Relaxed structures from a DFT study of an O vacancy in amorphous In-Ga-Zn oxide (In:Ga:Zn = 3:2:1)

They can include metastable forms and reference structures, such as a clean host or a free molecule. Learned potentials proposed many of the starting structures, and made any amorphous part.

A periodic cell (Ga24In36O101Zn12, charge +2), relaxed in r2SCAN:
173
Lattice="12.9878 0 0 0 12.9878 0 0 0 12.9878" pbc="T T T"
In 0.375 4.429 0.211
O 0.686 11.942 0.151
O 10.713 11.492 0.273
O 9.01 9.362 0.375
Ga 10.409 0.349 0.499
O 12.506 9.522 0.595
O 0.785 2.424 0.809
In 2.705 11.943 0.811
O 2.921 5.752 0.928
Ga 0.473 8.011 0.949
O 5.552 0.626 1.119
Ga 4.276 4.467 1.076
In 7.503 1.436 1.182
O 10.623 6.858 1.312
O 5.666 5.598 1.434
O 6.627 8.152 1.373
O 7.559 3.592 1.464
O 11.65 4.042 1.546
O 0.164 6.232 1.486
Ga 12.413 11.28 1.493
In 8.671 7.587 1.599
In 5.978 10.179 1.632
O 9.55 1.456 1.788
Zn 9.416 10.621 1.801
O 3.945 10.754 1.927
O 11.779 0.106 2.027
O 7.672 11.352 2.107
In 11.979 2.179 2.33
In 2.145 2.469 2.365
Ga 11.545 5.674 2.388
O 1.607 8.322 2.358
O 2.821 0.429 2.503
O 4.12 3.199 2.476
In 1.997 6.326 2.808
O 11.01 10.639 2.831
O 0.872 11.001 2.785
Ga 7.369 4.473 3.048
In 5.637 7.136 3.008
In 4.876 0.759 3.063
O 1.555 4.327 3.131
O 7.71 6.283 3.149
O 8.923 8.506 3.475
O 6.982 1.241 3.582
O 5.373 9.264 3.603
Zn 9.163 1.733 3.668
O 0.634 1.751 3.668
Ga 0.893 9.355 3.801
Ga 3.869 10.483 3.771
Zn 10.923 12.361 3.758
O 3.89 6.356 3.876
O 12.381 8.156 3.976
In 1.335 12.706 3.988
O 8.57 3.541 4.149
Zn 4.113 4.347 4.13
O 5.387 11.879 4.058
In 7.481 12.041 4.059
O 11.084 5.533 4.177
O 11.029 2.496 4.274
In 10.663 9.171 4.345
O 6.037 4.345 4.391
O 9.267 12.969 4.542
O 2.703 9.162 4.582
Ga 8.276 7.245 4.777
Ga 10.166 4.063 4.917
O 12.426 12.654 4.942
Zn 1.205 4.374 5.02
O 1.256 6.352 5.013
O 2.997 11.747 4.969
O 4.662 1.366 5.104
Zn 12.34 6.776 5.347
O 6.426 7.567 5.289
In 6.642 2.506 5.386
Ga 6.091 9.398 5.381
O 0.41 10.153 5.531
O 7.576 10.452 5.453
In 12.493 1.722 5.649
O 2.993 3.654 5.61
In 2.986 7.313 5.694
O 10.562 10.723 5.717
Ga 3.12 1.843 5.947
O 8.211 5.714 5.917
O 1.566 0.868 5.992
O 9.474 8.062 6.044
Zn 4.808 12.27 5.973
Ga 12.174 11.352 6.274
O 0.077 3.652 6.355
Zn 9.241 0.3 6.483
In 6.172 5.657 6.469
O 4.831 10.182 6.47
In 2.234 10.407 6.464
O 8.258 1.973 6.621
O 10.297 3.896 6.779
O 4.119 6.008 6.832
O 11.084 0.713 6.915
O 5.734 3.538 7.037
In 9.041 9.925 6.967
O 11.555 6.383 7.094
O 2.471 8.541 7.32
O 5.833 0.026 7.437
Ga 11.911 4.607 7.415
In 9.425 6.3 7.502
In 3.669 4.136 7.652
O 3.33 1.803 7.807
O 0.148 11.676 7.824
O 8.786 11.927 7.801
Ga 8.906 3.004 8.026
In 1.675 0.286 8.052
O 2.944 11.574 8.168
Zn 4.307 9.938 8.312
O 7.424 9.635 8.411
O 0.104 1.676 8.456
O 10.69 10.064 8.475
In 5.381 1.75 8.6
O 6.209 6.25 8.6
Ga 11.347 1.022 8.662
O 8.591 4.706 8.658
In 6.77 11.682 8.7
O 2.088 4.211 9.039
O 9.415 7.575 9.149
Zn 2.006 7.973 9.065
O 12.183 4.389 9.227
O 7.338 2.394 9.254
Ga 0.624 3.192 9.34
O 10.101 2.174 9.375
O 0.278 7.398 9.436
In 11.433 8.373 9.449
Ga 9.671 11.424 9.415
O 4.754 3.686 9.503
O 3.864 8.51 9.604
Ga 12.738 11.537 9.644
In 6.761 4.469 9.658
Ga 5.105 7.131 9.727
Ga 8.062 8.63 9.822
O 5.1 10.947 9.83
O 11.154 12.534 9.785
O 1.174 12.688 10.2
O 8.074 12.38 10.262
O 4.765 0.766 10.358
In 3.349 12.228 10.438
Zn 0.007 5.858 10.517
O 9.142 10.034 10.729
O 12.528 10.065 10.701
In 3.222 4.269 10.848
O 6.516 8.055 10.777
In 8.23 1.458 10.927
O 3.967 6.205 10.888
O 0.345 2.762 11.105
In 11.102 3.102 11.181
O 11.02 7.704 11.475
In 4.75 9.585 11.453
O 6.508 5.014 11.648
O 9.119 3.275 11.734
O 1.524 5.34 11.684
O 11.648 5.058 11.887
O 2.949 10.693 11.859
Zn 1.07 10.011 12
In 0.66 0.913 12.163
In 8.037 11.216 12.177
O 11.485 1.332 12.348
In 4.798 1.524 12.33
O 6.782 2.257 12.259
In 10.835 9.616 12.266
O 2.885 0.502 12.357
Ga 2.9 6.89 12.385
O 1.477 8.069 12.377
Ga 10.387 6.298 12.494
O 3.867 3.388 12.617
O 6.118 10.686 12.607
O 8.625 0.178 12.706
Ga 7.799 4.168 12.695
In 6.202 6.835 12.675
O 4.411 7.993 12.747
O 8.557 6.062 12.887

A periodic cell (Ga24In36O101Zn12, charge +2), relaxed in HSE06:
173
Lattice="12.9878 0 0 0 12.9878 0 0 0 12.9878" pbc="T T T"
In 0.369 4.42 0.183
O 0.697 11.958 0.186
O 10.716 11.494 0.292
O 9.026 9.345 0.388
Ga 10.391 0.347 0.51
O 12.508 9.523 0.606
O 0.816 2.432 0.806
In 2.715 11.963 0.816
O 2.913 5.773 0.912
Ga 0.474 8.008 0.953
O 5.545 0.669 1.136
Ga 4.264 4.488 1.06
In 7.486 1.455 1.158
O 10.605 6.815 1.317
O 5.645 5.629 1.39
O 6.636 8.148 1.367
O 7.546 3.607 1.461
O 11.666 4.005 1.521
O 0.155 6.222 1.459
Ga 12.407 11.285 1.51
In 8.673 7.578 1.605
In 5.991 10.165 1.624
O 9.484 1.407 1.788
Zn 9.411 10.625 1.792
O 3.965 10.774 1.915
O 11.76 0.118 2.04
O 7.661 11.329 2.127
In 12.031 2.169 2.33
In 2.16 2.468 2.37
Ga 11.554 5.634 2.362
O 1.58 8.293 2.381
O 2.839 0.432 2.514
O 4.098 3.241 2.46
In 1.99 6.301 2.794
O 10.992 10.648 2.845
O 0.854 10.998 2.809
In 5.636 7.128 2.986
In 4.89 0.724 3.082
O 1.52 4.316 3.111
Ga 7.397 4.46 3.067
O 7.682 6.28 3.154
O 8.933 8.471 3.479
O 6.974 1.232 3.625
O 5.377 9.258 3.585
O 0.661 1.726 3.664
Zn 9.156 1.723 3.664
O 3.893 6.347 3.845
Ga 0.897 9.353 3.817
Ga 3.879 10.478 3.751
Zn 10.934 12.363 3.782
O 12.374 8.191 4.023
In 1.347 12.693 3.998
O 8.619 3.549 4.136
Zn 4.137 4.344 4.136
O 5.406 11.866 4.069
In 7.493 12.037 4.059
O 11.055 2.464 4.248
O 11.132 5.494 4.152
In 10.645 9.175 4.344
O 6.06 4.305 4.391
O 2.725 9.15 4.564
O 9.266 12.96 4.553
Ga 8.247 7.253 4.791
Ga 10.219 4.033 4.898
O 3.011 11.735 4.945
Zn 1.217 4.365 5.011
O 1.268 6.341 4.995
O 12.441 12.642 4.965
O 4.655 1.347 5.108
Zn 12.348 6.763 5.332
O 6.405 7.577 5.288
In 6.627 2.488 5.406
Ga 6.087 9.406 5.366
O 7.576 10.45 5.451
In 12.505 1.707 5.643
O 2.997 3.634 5.603
O 0.471 10.159 5.557
In 2.993 7.291 5.665
O 10.596 10.694 5.741
O 8.179 5.741 5.94
O 1.573 0.856 5.996
Ga 3.122 1.832 5.956
Zn 4.828 12.27 5.976
O 9.447 8.073 6.052
O 0.056 3.641 6.321
Ga 12.212 11.321 6.279
In 2.308 10.379 6.44
Zn 9.247 0.319 6.49
In 6.165 5.656 6.485
O 4.832 10.184 6.472
O 8.241 1.982 6.634
O 10.292 3.901 6.763
O 4.113 5.969 6.783
O 11.073 0.79 6.915
O 5.72 3.532 7.034
In 9.044 9.933 6.968
O 11.54 6.363 7.068
O 2.492 8.509 7.287
Ga 11.909 4.596 7.396
O 5.825 0.027 7.468
In 9.428 6.308 7.495
In 3.673 4.122 7.647
O 3.333 1.784 7.808
O 0.109 11.707 7.849
O 8.792 11.928 7.797
In 1.665 0.267 8.044
Ga 8.911 3.016 8.023
O 2.917 11.554 8.161
Zn 4.32 9.959 8.329
O 7.437 9.657 8.422
O 0.121 1.667 8.473
O 10.671 10.059 8.5
In 5.37 1.75 8.621
O 8.573 4.715 8.639
O 6.163 6.241 8.603
Ga 11.354 1.044 8.661
In 6.78 11.688 8.699
O 2.105 4.173 9.043
Zn 1.99 7.985 9.026
O 9.417 7.578 9.147
O 12.217 4.401 9.196
O 7.327 2.403 9.263
O 10.115 2.203 9.379
Ga 0.623 3.185 9.354
O 0.259 7.429 9.446
Ga 9.669 11.434 9.413
O 4.753 3.694 9.497
In 11.419 8.391 9.477
In 6.753 4.475 9.647
O 3.864 8.523 9.601
Ga 5.102 7.148 9.742
Ga 12.725 11.561 9.664
Ga 8.073 8.642 9.822
O 5.1 10.974 9.839
O 11.141 12.554 9.779
O 8.065 12.395 10.248
O 1.179 12.69 10.211
O 4.73 0.786 10.374
Zn 0.006 5.849 10.487
In 3.337 12.244 10.451
O 9.135 10.053 10.742
O 12.516 10.092 10.722
In 3.23 4.291 10.838
O 6.526 8.058 10.767
In 8.202 1.465 10.928
O 3.954 6.222 10.892
O 0.301 2.747 11.109
In 11.082 3.081 11.217
In 4.746 9.612 11.448
O 11 7.723 11.487
O 6.53 5.033 11.629
O 1.509 5.321 11.666
O 9.104 3.255 11.755
O 11.623 5.05 11.871
O 2.954 10.715 11.861
Zn 1.067 10.022 12.014
In 8.024 11.232 12.15
In 0.657 0.918 12.184
In 4.78 1.542 12.339
O 6.762 2.248 12.255
In 10.834 9.624 12.289
O 2.88 0.513 12.375
O 11.486 1.33 12.384
Ga 2.915 6.917 12.389
O 1.489 8.083 12.394
Ga 10.384 6.302 12.49
O 3.875 3.411 12.595
O 6.135 10.672 12.606
O 8.62 0.171 12.682
Ga 7.802 4.191 12.697
In 6.211 6.849 12.662
O 4.432 8.013 12.717
O 8.557 6.068 12.883

A periodic cell (Ga24In36O101Zn12, charge +2), relaxed in r2SCAN:
173
Lattice="12.9878 0 0 0 12.9878 0 0 0 12.9878" pbc="T T T"
O 10.328 11.52 0.012
O 0.719 11.917 0.12
Ga 10.445 0.409 0.338
In 0.34 4.473 0.326
O 9.065 9.235 0.427
O 12.475 9.562 0.612
O 0.739 2.423 0.769
In 2.736 11.899 0.824
O 2.897 5.756 0.955
Ga 0.466 8.044 0.967
O 5.578 0.641 1.13
Ga 4.257 4.47 1.094
In 7.518 1.486 1.191
O 10.591 6.793 1.352
O 6.608 8.141 1.405
O 7.588 3.605 1.468
O 5.666 5.578 1.474
O 0.132 6.279 1.547
Ga 12.552 11.264 1.537
O 11.656 4.057 1.629
In 8.659 7.549 1.643
In 6.009 10.179 1.627
O 9.683 1.522 1.746
O 11.77 0.03 1.828
Zn 9.437 10.585 1.764
O 3.98 10.732 1.949
O 7.707 11.343 2.101
In 11.911 2.139 2.306
In 2.107 2.469 2.342
O 1.591 8.337 2.385
O 2.822 0.43 2.504
O 4.081 3.2 2.505
Ga 11.532 5.682 2.47
In 1.977 6.327 2.833
O 11.053 10.635 2.768
O 0.955 10.998 2.798
In 5.627 7.132 3.042
In 4.873 0.772 3.065
O 1.497 4.322 3.138
Ga 7.349 4.473 3.056
O 7.702 6.277 3.184
O 8.945 8.485 3.513
O 6.994 1.247 3.564
O 0.588 1.718 3.614
Zn 9.149 1.739 3.637
O 5.391 9.261 3.635
Zn 10.906 12.361 3.66
Ga 0.903 9.346 3.846
Ga 3.891 10.47 3.8
O 3.87 6.355 3.887
In 1.374 12.709 4.012
O 12.389 8.14 4.056
O 5.393 11.893 4.072
In 7.481 12.028 4.052
O 8.559 3.536 4.15
Zn 4.097 4.347 4.151
O 11.007 2.485 4.285
O 11.061 5.534 4.255
In 10.682 9.186 4.341
O 6.025 4.335 4.403
O 9.278 12.964 4.492
O 2.703 9.158 4.612
Ga 8.304 7.227 4.813
O 12.402 12.658 4.846
Ga 10.14 4.045 4.953
Zn 1.178 4.363 5.047
O 1.235 6.335 5.047
O 3.013 11.73 4.998
O 4.645 1.372 5.117
O 6.457 7.555 5.318
In 6.608 2.492 5.395
Zn 12.32 6.745 5.434
Ga 6.111 9.382 5.41
O 0.398 10.223 5.504
O 7.588 10.448 5.457
In 12.473 1.698 5.621
O 2.971 3.657 5.624
In 2.965 7.315 5.715
O 10.547 10.728 5.706
O 8.23 5.681 5.94
O 1.544 0.857 5.983
Ga 3.099 1.851 5.968
Zn 4.796 12.244 6
O 9.503 8.03 6.087
Ga 12.137 11.429 6.255
O 0.058 3.602 6.393
Zn 9.245 0.255 6.453
In 6.181 5.647 6.485
O 4.841 10.152 6.488
In 2.195 10.405 6.501
O 8.236 1.918 6.588
O 10.286 3.796 6.81
O 4.138 6.027 6.8
O 11.124 0.554 6.894
In 9.046 9.905 6.975
O 5.707 3.537 7.052
O 11.542 6.277 7.192
O 2.412 8.529 7.341
O 5.807 0.015 7.458
Ga 11.88 4.496 7.497
In 9.405 6.278 7.551
In 3.65 4.195 7.668
O 3.251 1.798 7.832
O 0.161 11.628 7.809
O 8.785 11.911 7.81
Ga 8.835 2.967 7.998
In 1.658 0.251 8.069
O 2.967 11.57 8.161
Zn 4.301 9.873 8.317
O 7.427 9.616 8.412
O 0.06 1.617 8.478
O 10.685 10.024 8.485
Ga 11.308 0.958 8.646
In 5.294 1.729 8.611
O 6.144 6.201 8.63
O 8.546 4.663 8.665
In 6.768 11.669 8.712
O 1.983 4.419 8.883
Zn 1.998 7.887 9.085
O 7.265 2.375 9.216
O 9.394 7.536 9.203
O 10.025 2.102 9.307
Ga 0.758 3.123 9.258
O 12.162 4.177 9.349
O 0.248 7.335 9.439
Ga 9.659 11.379 9.431
O 4.651 3.636 9.529
In 11.418 8.333 9.469
O 3.842 8.468 9.613
Ga 12.733 11.485 9.633
In 6.683 4.427 9.666
Ga 5.032 7.049 9.786
Ga 8.032 8.615 9.843
O 5.106 10.903 9.819
O 11.153 12.481 9.78
O 1.191 12.601 10.199
O 8.087 12.365 10.278
O 4.819 0.713 10.389
In 3.384 12.188 10.441
Zn 12.966 5.836 10.562
O 9.123 9.988 10.738
O 12.531 10.019 10.704
O 3.807 6.11 10.841
O 6.482 8.024 10.78
In 8.115 1.469 10.896
O 1.347 2.614 10.906
In 3.016 4.118 10.863
In 10.939 3.18 11.022
O 11.059 7.639 11.511
In 4.816 9.562 11.458
O 9.011 3.323 11.636
O 6.445 5.045 11.637
O 1.429 5.343 11.762
O 11.611 4.987 11.916
O 3 10.656 11.871
Zn 1.109 10.007 11.962
In 0.801 0.938 12.092
O 11.576 1.438 12.135
In 8.155 11.293 12.223
In 4.78 1.539 12.349
O 6.726 2.336 12.263
In 10.821 9.572 12.262
O 2.946 0.434 12.385
Ga 2.864 6.844 12.366
O 1.468 8.079 12.404
Ga 10.359 6.263 12.533
O 6.228 10.655 12.599
O 8.59 0.369 12.682
O 3.848 3.388 12.659
Ga 7.719 4.169 12.676
In 6.213 6.836 12.707
O 4.402 7.935 12.695
O 8.521 6.044 12.896

A periodic cell (Ga24In36O101Zn12, charge +2), relaxed in HSE06:
173
Lattice="12.9878 0 0 0 12.9878 0 0 0 12.9878" pbc="T T T"
O 0.745 11.925 0.16
Ga 10.43 0.412 0.335
In 0.337 4.462 0.303
O 9.102 9.193 0.455
O 12.47 9.569 0.628
O 0.765 2.425 0.77
In 2.764 11.923 0.821
O 2.879 5.77 0.941
Ga 0.461 8.043 0.976
O 5.586 0.694 1.139
Ga 4.238 4.487 1.079
In 7.52 1.52 1.169
O 5.636 5.609 1.428
O 10.568 6.734 1.363
O 6.614 8.137 1.396
O 7.576 3.627 1.465
O 0.119 6.268 1.526
O 11.677 4.016 1.607
In 6.031 10.165 1.616
Ga 12.565 11.262 1.566
O 9.657 1.505 1.739
In 8.657 7.527 1.654
Zn 9.433 10.585 1.745
O 11.751 0.019 1.824
O 4.007 10.751 1.93
O 7.701 11.322 2.118
In 11.929 2.113 2.299
In 2.106 2.463 2.355
O 1.561 8.306 2.412
O 2.843 0.431 2.519
O 4.051 3.231 2.487
Ga 11.541 5.633 2.451
In 1.965 6.299 2.821
O 11.036 10.636 2.777
O 0.94 10.986 2.84
In 5.619 7.125 3.014
In 4.892 0.753 3.072
O 1.468 4.308 3.132
Ga 7.379 4.459 3.08
O 7.665 6.274 3.191
O 8.946 8.447 3.522
O 6.996 1.245 3.59
O 0.594 1.677 3.602
Zn 9.143 1.726 3.633
O 5.399 9.259 3.616
Zn 10.923 12.341 3.704
Ga 3.906 10.469 3.772
O 3.87 6.344 3.853
Ga 0.914 9.333 3.873
In 7.494 12.021 4.048
In 1.39 12.695 4.027
O 8.611 3.546 4.136
O 12.385 8.172 4.113
O 5.415 11.89 4.072
Zn 4.114 4.341 4.153
O 11.113 5.491 4.238
O 11.031 2.447 4.263
In 10.659 9.177 4.33
O 6.043 4.289 4.397
O 9.278 12.95 4.5
O 2.737 9.142 4.59
Ga 8.266 7.234 4.831
Ga 10.195 4.01 4.936
O 12.423 12.627 4.887
O 1.244 6.324 5.033
O 3.037 11.719 4.973
O 4.644 1.357 5.117
Zn 1.185 4.354 5.051
O 6.429 7.566 5.324
In 6.59 2.476 5.411
Zn 12.327 6.732 5.434
Ga 6.104 9.389 5.396
O 7.586 10.447 5.456
In 12.483 1.676 5.617
O 2.972 3.635 5.62
O 0.481 10.204 5.553
In 2.974 7.288 5.682
O 10.587 10.69 5.723
O 1.556 0.846 5.981
Ga 3.107 1.839 5.979
O 8.19 5.708 5.964
Zn 4.826 12.252 5.991
O 9.472 8.037 6.098
Ga 12.192 11.355 6.26
O 0.034 3.587 6.373
Zn 9.247 0.279 6.458
In 6.171 5.648 6.503
O 4.836 10.155 6.489
In 2.306 10.368 6.475
O 8.21 1.929 6.599
O 4.133 5.985 6.745
O 10.272 3.806 6.798
O 11.095 0.667 6.893
O 5.688 3.532 7.049
In 9.049 9.911 6.974
O 11.528 6.252 7.181
O 2.437 8.487 7.305
O 5.798 0.015 7.486
Ga 11.869 4.477 7.493
In 9.404 6.285 7.547
In 3.652 4.186 7.663
O 3.252 1.768 7.835
O 0.11 11.669 7.841
O 8.793 11.909 7.802
Ga 8.831 2.982 7.993
In 1.648 0.227 8.058
O 2.938 11.546 8.168
Zn 4.336 9.887 8.34
O 7.436 9.642 8.418
O 0.078 1.604 8.5
O 10.668 10.018 8.503
Ga 11.311 0.982 8.646
In 5.281 1.73 8.629
O 8.518 4.676 8.645
O 6.086 6.192 8.633
In 6.783 11.682 8.712
O 1.99 4.396 8.873
Zn 1.98 7.898 9.045
O 7.248 2.389 9.222
O 9.389 7.543 9.199
O 10.027 2.131 9.313
Ga 0.762 3.112 9.269
O 12.169 4.165 9.341
O 0.225 7.361 9.446
Ga 9.66 11.386 9.424
O 4.638 3.639 9.524
In 11.4 8.35 9.495
O 3.838 8.482 9.611
In 6.664 4.435 9.654
Ga 12.72 11.515 9.66
Ga 5.019 7.064 9.807
Ga 8.037 8.63 9.842
O 5.117 10.929 9.829
O 11.136 12.504 9.775
O 1.199 12.605 10.216
O 8.084 12.393 10.261
O 4.793 0.73 10.403
In 3.381 12.201 10.445
Zn 12.96 5.83 10.54
O 9.11 10.008 10.745
O 12.518 10.049 10.729
O 3.785 6.123 10.845
O 6.482 8.034 10.768
In 8.103 1.498 10.892
O 1.345 2.623 10.921
In 3.008 4.134 10.856
In 10.928 3.177 11.037
O 11.039 7.657 11.521
In 4.823 9.586 11.455
O 9.007 3.326 11.647
O 6.462 5.07 11.612
O 1.411 5.341 11.752
O 11.591 4.987 11.904
O 3.015 10.68 11.87
Zn 1.111 10.025 11.98
In 0.818 0.951 12.105
O 11.579 1.443 12.147
In 8.146 11.336 12.188
O 6.718 2.353 12.257
In 10.814 9.58 12.282
O 2.953 0.451 12.4
In 4.776 1.565 12.352
Ga 2.867 6.866 12.368
O 1.475 8.098 12.428
Ga 10.351 6.268 12.532
O 3.859 3.412 12.634
O 6.256 10.648 12.597
O 8.578 0.395 12.66
Ga 7.715 4.192 12.671
In 6.216 6.848 12.694
O 4.415 7.95 12.662
O 8.514 6.054 12.89
O 10.271 11.526 12.986

A periodic cell (Ga24In36O101Zn12, charge +2), relaxed in r2SCAN:
173
Lattice="12.9878 0 0 0 12.9878 0 0 0 12.9878" pbc="T T T"
O 10.088 11.573 0.051
In 0.515 4.564 0.269
Ga 10.38 0.493 0.423
O 9.143 5.833 0.433
O 9.113 9.098 0.462
O 12.279 9.741 0.561
O 0.516 2.564 0.837
Ga 0.049 8.141 0.857
In 2.704 11.969 0.85
O 2.437 5.702 0.988
O 5.248 0.512 1.072
In 7.088 1.519 1.099
Ga 4 4.451 1.099
O 11.611 6.97 1.195
O 6.508 8.054 1.312
O 7.413 3.603 1.443
O 5.295 5.66 1.435
Ga 12.511 11.348 1.456
In 8.535 7.509 1.608
In 5.907 10.106 1.55
O 9.917 1.898 1.674
Zn 9.427 10.472 1.804
O 11.667 12.979 1.835
O 3.97 10.825 2.037
O 12.243 4.6 2.102
O 7.644 11.17 2.111
In 2.012 2.421 2.298
In 11.822 2.494 2.337
O 4.005 3.122 2.409
O 1.075 8.112 2.377
O 2.715 0.448 2.662
O 0.974 11.062 2.673
O 11.043 10.562 2.827
Ga 11.405 6.033 2.902
In 1.943 6.368 3.021
In 4.771 0.662 3.099
Ga 7.2 4.388 3.085
O 7.57 6.189 3.093
In 5.6 7.113 3.092
O 6.925 1.09 3.282
Zn 9.078 1.685 3.44
O 1.818 4.331 3.375
O 9.2 8.229 3.44
O 0.416 1.787 3.577
O 5.446 9.247 3.595
Zn 10.85 12.325 3.629
Ga 1.073 9.459 3.658
Ga 3.939 10.483 3.893
O 3.831 6.415 3.955
O 12.002 7.38 4.028
In 7.38 11.983 4.002
In 1.274 12.763 4.025
Zn 3.926 4.314 4.073
O 10.054 5.525 4.074
O 8.219 3.284 4.215
O 10.829 2.616 4.315
O 2.756 9.041 4.341
O 5.261 11.904 4.315
O 5.85 4.366 4.381
In 10.893 9.118 4.385
O 9.197 12.978 4.446
Ga 8.588 6.907 4.688
O 12.345 12.633 4.88
O 4.626 1.524 5.043
O 2.747 11.577 5.015
Ga 9.714 3.995 5.084
Zn 1.216 4.443 5.22
O 1.286 6.426 5.236
O 0.106 9.684 5.218
O 6.558 7.442 5.252
Ga 6.197 9.259 5.354
O 7.596 10.41 5.388
In 12.353 1.786 5.537
In 6.491 2.534 5.45
O 10.444 10.695 5.667
O 2.985 3.76 5.753
Zn 12.488 6.881 5.82
In 3.044 7.466 5.787
O 1.501 1.014 5.905
Ga 3.11 1.938 5.961
O 8.228 5.469 5.978
O 9.431 7.924 6.113
O 12.915 3.67 6.346
Zn 4.528 12.03 6.313
Zn 9.063 0.261 6.43
O 4.843 9.94 6.388
Ga 11.735 11.71 6.401
In 6.146 5.679 6.476
In 1.699 10.486 6.517
O 8.095 1.9 6.658
O 11.021 0.489 6.897
O 10.185 3.616 6.872
In 8.949 9.831 6.93
O 4.145 6.186 6.954
O 5.686 3.631 7.09
O 11.405 6.215 7.237
O 2.399 8.75 7.331
O 5.736 0.023 7.522
Ga 11.718 4.432 7.506
In 9.263 6.304 7.634
O 0.139 11.572 7.62
In 3.68 4.269 7.717
O 3.226 1.898 7.821
O 2.964 11.82 7.779
O 8.717 11.895 7.811
In 1.588 0.426 7.986
Ga 8.732 2.935 8.078
Zn 4.219 9.597 8.159
O 12.929 1.746 8.376
O 7.332 9.589 8.388
O 10.555 9.982 8.364
Ga 11.257 0.95 8.678
In 5.186 1.688 8.739
O 6.181 6.176 8.698
In 6.726 11.644 8.725
O 8.557 4.641 8.778
O 1.959 4.425 8.916
Zn 1.744 8.431 9.191
O 7.176 2.391 9.277
Ga 0.677 3.17 9.295
O 0.133 7.407 9.266
O 9.275 7.555 9.275
O 9.969 2.07 9.362
O 12.081 4.231 9.353
Ga 9.675 11.35 9.391
In 11.303 8.375 9.474
O 4.652 3.68 9.603
O 3.757 8.371 9.643
O 4.965 10.793 9.613
Ga 12.926 11.351 9.611
O 11.231 12.386 9.635
In 6.701 4.448 9.829
Ga 5.004 7.049 9.764
O 1.558 10.281 9.824
Ga 7.912 8.649 9.875
In 3.135 11.895 10.089
O 1.106 12.855 10.067
O 8.027 12.435 10.312
O 4.337 0.636 10.355
Zn 12.978 5.877 10.359
O 8.995 10.042 10.718
O 12.125 10.054 10.689
In 2.986 4.234 10.834
O 6.348 8.08 10.814
In 8.029 1.496 10.973
O 1.092 2.809 11.026
In 10.934 3.161 11.051
O 4.096 6.097 11.157
In 4.741 9.625 11.413
O 11.059 7.647 11.495
O 1.452 5.579 11.617
O 8.999 3.289 11.73
O 6.87 5.265 11.771
Zn 1.122 10.098 11.829
O 11.766 4.887 11.989
O 3.123 10.89 11.996
In 0.671 0.972 12.072
O 11.493 1.384 12.094
O 6.427 2.201 12.136
In 10.685 9.657 12.183
In 8.074 11.427 12.249
In 4.473 1.484 12.285
Ga 2.669 6.967 12.392
O 1.25 8.18 12.449
O 6.214 10.631 12.549
O 3.679 3.458 12.611
Ga 10.739 6.298 12.641
In 5.766 6.806 12.674
O 4.112 8.123 12.804
O 8.477 0.509 12.864
O 2.606 0.806 12.857
Ga 8.05 4.375 12.864
O 0.671 11.904 12.985
